Relaxed point defects in Er2RhBSi2 (Fddd)

Each is one defect in a periodic cell, named by the atoms that it adds and removes. Nearby atoms may have rearranged, and its site needn't be the most stable one. Unless it was free, the lattice is the bulk crystal's, which may come from another functional.

One Er vacancy (B12Er23Rh12Si24), relaxed in r2SCAN+rVV10:
71
Lattice="0 -6.7616 -7.7935 11.5449 6.7616 0 23.0898 13.5231 15.5869" pbc="T T T"
Si 2.699 -3.895 -5.903
Rh 4.783 -2.74 -5.877
Si 10.766 0.479 -5.875
Rh 8.693 -0.643 -5.829
Er 2.887 -1.728 -3.939
Er 6.702 -1.667 -3.934
Er 12.494 1.66 -3.829
Si 16.447 3.912 -1.95
Si 4.806 -0.469 -1.928
Si 8.45 -0.444 -1.934
B 6.638 0.518 -1.931
Rh 10.568 0.616 -1.916
Rh 14.415 2.72 -1.93
B 10.56 2.843 -1.924
Si 12.365 3.851 -1.936
Er 4.726 1.71 -0.017
Er 8.676 1.704 0.007
Er 14.37 5.036 0.037
Er 12.516 1.688 0.088
Er 10.624 5.049 0.064
Er 18.228 5.12 0.087
Rh 16.33 6.137 1.939
Si 14.241 7.257 1.882
Si 6.854 2.874 1.983
Si 14.637 2.887 1.966
B 8.651 3.901 2.05
B 16.399 3.93 1.984
B 12.508 6.105 2.005
B 20.147 6.242 1.964
Si 18.388 7.297 2.012
Si 21.953 7.253 2.04
Si 10.436 2.869 2.055
Rh 12.511 3.857 2.357
Er 10.497 5.119 3.941
Er 18.313 5.089 3.887
Er 14.534 5.215 3.911
Er 16.341 8.491 3.904
Rh 23.153 7.972 4.035
Er 20.196 8.499 4.067
Si 24.975 9.383 4.248
B 22.086 7.109 5.757
B 26.169 9.724 5.824
Si 20.296 6.225 5.906
Si 12.64 6.289 5.915
Si 16.281 6.308 5.876
B 14.449 7.265 5.892
Rh 18.311 7.478 5.893
B 18.265 9.703 5.873
Si 20.061 10.722 5.935
Si 27.883 10.738 5.91
Er 24.054 8.466 7.548
Er 16.374 8.49 7.749
Er 20.204 8.465 7.815
Er 25.959 11.851 7.841
Er 29.867 11.84 7.866
Er 22.074 11.957 7.867
Si 22.302 9.618 9.61
B 24.046 10.708 9.584
Rh 20.234 10.783 9.717
Si 29.717 14.043 9.739
Si 18.179 9.654 9.752
Rh 24.055 12.902 9.797
B 27.927 13.009 9.771
Si 26.154 14.02 9.806
Er 22.068 11.754 11.62
Er 31.759 15.216 11.675
Er 28.006 15.26 11.745
Rh 25.822 14.285 13.399
Si 23.9 12.979 13.534
Rh 29.836 16.227 13.702
Si 31.865 17.383 13.659
